Relaxed structures: Pmn21 WTe2(001) on Fm-3m MgO(100)

5 cells of WTe2(001) on 12 of MgO(100), with [2-10] along [01-2]; the film is strained by −0.3% and −4.0% in the plane and +2.8% along its normal. The learned potential PET-MAD placed the film on the substrate, for up to three pairs of terminations. DFT then relaxed up to 6 Å on each side of the interface, with the rest of the substrate held and the rest of the film rigid, and the same atoms of each slab alone.

The interface (108 Mg, 108 O, 40 Te and 20 W atoms), relaxed in r2SCAN+rVV10:
276
Lattice="2.9591 8.8772 0 -11.8363 0 0 0 0 44.8" pbc="T T F"
Mg -8.88 0 6.776
Mg -5.921 0 6.776
Mg -2.962 0 6.776
Mg -0.003 0 6.776
O -10.359 1.479 6.76
O -7.4 1.479 6.76
O -4.441 1.479 6.76
O -1.482 1.479 6.76
Mg -8.88 2.959 6.776
Mg -5.921 2.959 6.776
Mg -2.962 2.959 6.776
Mg -0.003 2.959 6.776
O -7.4 4.438 6.76
O -4.441 4.438 6.76
O -1.482 4.438 6.76
O 1.477 4.438 6.76
Mg -8.88 5.918 6.776
Mg -5.921 5.918 6.776
Mg -2.962 5.918 6.776
Mg -0.003 5.918 6.776
O -7.4 7.397 6.76
O -4.441 7.397 6.76
O -1.482 7.397 6.76
O 1.477 7.397 6.76
O -8.88 -0.001 8.883
O -5.921 -0.001 8.883
O -2.962 -0.001 8.883
O -0.003 -0.001 8.883
Mg -10.359 1.479 8.865
Mg -7.4 1.479 8.865
Mg -4.441 1.479 8.865
Mg -1.482 1.479 8.865
O -8.88 2.958 8.883
O -5.921 2.958 8.883
O -2.962 2.958 8.883
O -0.003 2.958 8.883
Mg -7.4 4.439 8.865
Mg -4.441 4.439 8.865
Mg -1.482 4.439 8.865
Mg 1.477 4.439 8.865
O -8.88 5.918 8.883
O -5.921 5.918 8.883
O -2.962 5.918 8.883
O -0.003 5.918 8.883
Mg -7.4 7.397 8.865
Mg -4.441 7.397 8.865
Mg -1.482 7.397 8.865
Mg 1.477 7.397 8.865
Mg -8.879 0 10.959
Mg -5.92 0 10.959
Mg -2.961 0 10.959
Mg -0.002 0 10.959
O -10.359 1.479 10.977
O -7.4 1.479 10.977
O -4.44 1.479 10.977
O -1.481 1.479 10.977
Mg -8.879 2.959 10.959
Mg -5.92 2.959 10.959
Mg -2.961 2.959 10.959
Mg -0.002 2.959 10.959
O -7.4 4.438 10.977
O -4.44 4.438 10.977
O -1.481 4.438 10.977
O 1.478 4.438 10.977
Mg -8.879 5.918 10.959
Mg -5.92 5.918 10.959
Mg -2.961 5.918 10.959
Mg -0.002 5.918 10.959
O -7.4 7.397 10.977
O -4.44 7.397 10.977
O -1.481 7.397 10.977
O 1.478 7.397 10.977
O -8.877 0 13.059
O -5.918 0 13.059
O -2.959 0 13.059
O 0 0 13.059
Mg -10.357 1.48 13.059
Mg -7.398 1.48 13.059
Mg -4.439 1.48 13.059
Mg -1.48 1.48 13.059
O -8.877 2.959 13.059
O -5.918 2.959 13.059
O -2.959 2.959 13.059
O 0 2.959 13.059
Mg -7.398 4.439 13.059
Mg -4.439 4.439 13.059
Mg -1.48 4.439 13.059
Mg 1.48 4.439 13.059
O -8.877 5.918 13.059
O -5.918 5.918 13.059
O -2.959 5.918 13.059
O 0 5.918 13.059
Mg -7.398 7.398 13.059
Mg -4.439 7.398 13.059
Mg -1.48 7.398 13.059
Mg 1.48 7.398 13.059
Mg -8.877 0 15.152
Mg -5.918 0 15.152
Mg -2.959 0 15.152
Mg 0 0 15.152
O -10.357 1.48 15.152
O -7.398 1.48 15.152
O -4.439 1.48 15.152
O -1.48 1.48 15.152
Mg -8.877 2.959 15.152
Mg -5.918 2.959 15.152
Mg -2.959 2.959 15.152
Mg 0 2.959 15.152
O -7.398 4.439 15.152
O -4.439 4.439 15.152
O -1.48 4.439 15.152
O 1.48 4.439 15.152
Mg -8.877 5.918 15.152
Mg -5.918 5.918 15.152
Mg -2.959 5.918 15.152
Mg 0 5.918 15.152
O -7.398 7.398 15.152
O -4.439 7.398 15.152
O -1.48 7.398 15.152
O 1.48 7.398 15.152
O -8.877 0 17.244
O -5.918 0 17.244
O -2.959 0 17.244
O 0 0 17.244
Mg -10.357 1.48 17.244
Mg -7.398 1.48 17.244
Mg -4.439 1.48 17.244
Mg -1.48 1.48 17.244
O -8.877 2.959 17.244
O -5.918 2.959 17.244
O -2.959 2.959 17.244
O 0 2.959 17.244
Mg -7.398 4.439 17.244
Mg -4.439 4.439 17.244
Mg -1.48 4.439 17.244
Mg 1.48 4.439 17.244
O -8.877 5.918 17.244
O -5.918 5.918 17.244
O -2.959 5.918 17.244
O 0 5.918 17.244
Mg -7.398 7.398 17.244
Mg -4.439 7.398 17.244
Mg -1.48 7.398 17.244
Mg 1.48 7.398 17.244
Mg -8.877 -0.001 19.343
Mg -5.919 0 19.343
Mg 0 0 19.343
O -10.357 1.479 19.345
O -7.398 1.479 19.345
O -4.439 1.479 19.345
O -1.48 1.479 19.345
Mg -8.877 2.959 19.343
Mg -5.918 2.959 19.343
Mg -2.96 2.959 19.343
Mg -0.001 2.958 19.343
O -7.398 4.438 19.345
O -4.439 4.439 19.345
O -1.48 4.438 19.345
O 1.479 4.438 19.345
Mg -8.878 5.918 19.343
Mg -5.919 5.917 19.343
Mg -2.959 5.918 19.343
Mg 0 5.918 19.343
O -7.398 7.397 19.345
O -4.439 7.397 19.345
O -1.48 7.397 19.346
O 1.479 7.398 19.346
Mg -0.001 8.876 19.344
O -5.919 0 21.442
Mg -10.355 1.481 21.446
Mg -7.401 1.481 21.446
Mg -4.437 1.476 21.445
Mg -1.482 1.475 21.446
O -8.878 2.958 21.445
O -5.918 2.958 21.441
O -2.96 2.959 21.439
O -0.002 2.958 21.442
Mg -10.355 4.434 21.445
Mg -7.4 4.436 21.447
Mg -4.438 4.441 21.446
Mg -1.482 4.439 21.445
O -8.878 5.918 21.441
O -5.92 5.917 21.444
O -2.959 5.918 21.445
O 0 5.917 21.441
Mg -7.398 7.396 21.445
Mg -4.439 7.393 21.446
Mg -1.48 7.398 21.447
Mg 1.477 7.4 21.447
O -5.919 8.876 21.44
O -0.001 8.876 21.445
O 2.959 8.876 21.443
Mg -8.879 0.001 23.515
Mg -0.004 0.006 23.531
Mg 0.001 2.95 23.523
Mg -5.921 2.964 23.518
Mg -2.959 2.957 23.514
Mg -8.876 5.913 23.518
Mg -5.917 5.91 23.539
Mg -2.962 5.923 23.548
Mg -0.003 5.921 23.516
Mg -2.958 8.87 23.52
O -10.357 1.478 23.564
O -7.399 1.478 23.565
O -4.44 1.481 23.564
O -1.481 1.478 23.559
Mg -8.878 2.959 23.559
O -7.398 4.437 23.562
O -4.439 4.436 23.565
O -1.481 4.436 23.565
O 1.479 4.439 23.562
O -7.399 7.397 23.566
O -4.44 7.397 23.561
O -1.48 7.396 23.565
O 1.478 7.396 23.567
Mg 0 8.873 23.555
Te -5.903 1.194 26.662
Te -2.937 2.987 26.675
Te 0.011 4.774 26.663
Te -8.857 6.526 26.668
Te -5.901 8.32 26.67
Te 0.023 1.169 27.245
Te -8.844 2.946 27.24
Te -5.891 4.729 27.244
Te -2.925 6.493 27.249
Te 0.033 8.277 27.248
W -4.74 2.606 28.648
W -7.692 0.835 28.658
W -1.767 4.389 28.658
W 1.185 6.158 28.656
W -7.696 7.933 28.651
W -2.2 1.585 28.869
W 0.764 3.364 28.859
W -8.121 5.134 28.867
W -5.159 6.91 28.862
W -2.2 8.681 28.867
Te -9.925 1.25 30.256
Te -6.966 3.023 30.256
Te -4.011 4.794 30.251
Te -1.045 6.569 30.264
Te 1.914 8.347 30.257
Te -4.001 1.214 30.863
Te -1.032 2.985 30.864
Te -9.914 4.754 30.863
Te -6.953 6.536 30.861
Te -3.993 8.305 30.866
Te -11.245 0.1 33.95
Te -8.286 1.875 33.95
Te -5.327 3.651 33.95
Te -2.368 5.426 33.95
Te 0.591 7.201 33.95
Te -5.346 0.115 34.538
Te -2.386 1.891 34.538
Te 0.573 3.666 34.538
Te -8.305 5.442 34.538
Te -5.346 7.217 34.538
W -9.448 0.465 35.955
W -6.489 2.241 35.955
W -3.53 4.016 35.955
W -0.571 5.792 35.955
W 2.388 7.567 35.955
W -0.145 1.493 36.163
W -9.022 3.269 36.163
W -6.063 5.044 36.163
W -3.104 6.82 36.163
W -0.145 8.595 36.163
Te -7.206 0.059 37.581
Te -4.247 1.835 37.581
Te -1.288 3.61 37.581
Te 1.671 5.386 37.581
Te -7.206 7.161 37.581
Te -1.303 0.08 38.166
Te -10.18 1.856 38.166
Te -7.221 3.631 38.166
Te -4.262 5.407 38.166
Te -1.303 7.182 38.166

The strained slab of Pmn21 WTe2(001) alone (40 Te and 20 W atoms), relaxed in r2SCAN+rVV10:
60
Lattice="2.9591 8.8772 0 -11.8363 0 0 0 0 25.6" pbc="T T F"
Te -5.926 1.18 7.04
Te -2.966 2.954 7.038
Te -0.007 4.73 7.039
Te -8.883 6.506 7.039
Te -5.924 8.28 7.037
Te 0.002 1.135 7.634
Te -8.877 2.911 7.634
Te -5.917 4.686 7.635
Te -2.958 6.462 7.633
Te 0.001 8.238 7.635
W -7.72 0.799 9.031
W -4.756 2.575 9.031
W -1.8 4.351 9.031
W 1.16 6.126 9.032
W -7.715 7.903 9.031
W -2.227 1.551 9.242
W 0.73 3.325 9.242
W -8.147 5.1 9.242
W -5.186 6.877 9.241
W -2.23 8.651 9.242
Te -9.948 1.216 10.636
Te -6.989 2.99 10.633
Te -4.029 4.766 10.635
Te -1.07 6.542 10.634
Te 1.89 8.317 10.634
Te -4.019 1.167 11.237
Te -1.061 2.945 11.239
Te -9.938 4.719 11.238
Te -6.978 6.494 11.237
Te -4.02 8.271 11.239
Te -8.188 1.627 14.358
Te -5.229 3.402 14.358
Te -2.27 5.178 14.358
Te 0.689 6.953 14.358
Te -8.188 8.729 14.358
Te -2.289 1.643 14.946
Te 0.67 3.418 14.946
Te -8.207 5.193 14.946
Te -5.248 6.969 14.946
Te -2.289 8.744 14.946
W -9.35 0.217 16.363
W -6.391 1.993 16.363
W -3.432 3.768 16.363
W -0.473 5.543 16.363
W -9.35 7.319 16.363
W -0.047 1.245 16.571
W -8.924 3.02 16.571
W -5.965 4.796 16.571
W -3.006 6.571 16.571
W -0.047 8.347 16.571
Te -4.149 1.587 17.989
Te -1.19 3.362 17.989
Te -10.067 5.137 17.989
Te -7.108 6.913 17.989
Te -4.149 8.688 17.989
Te -10.082 1.607 18.573
Te -7.123 3.383 18.573
Te -4.164 5.158 18.573
Te -1.205 6.934 18.573
Te 1.754 8.709 18.573
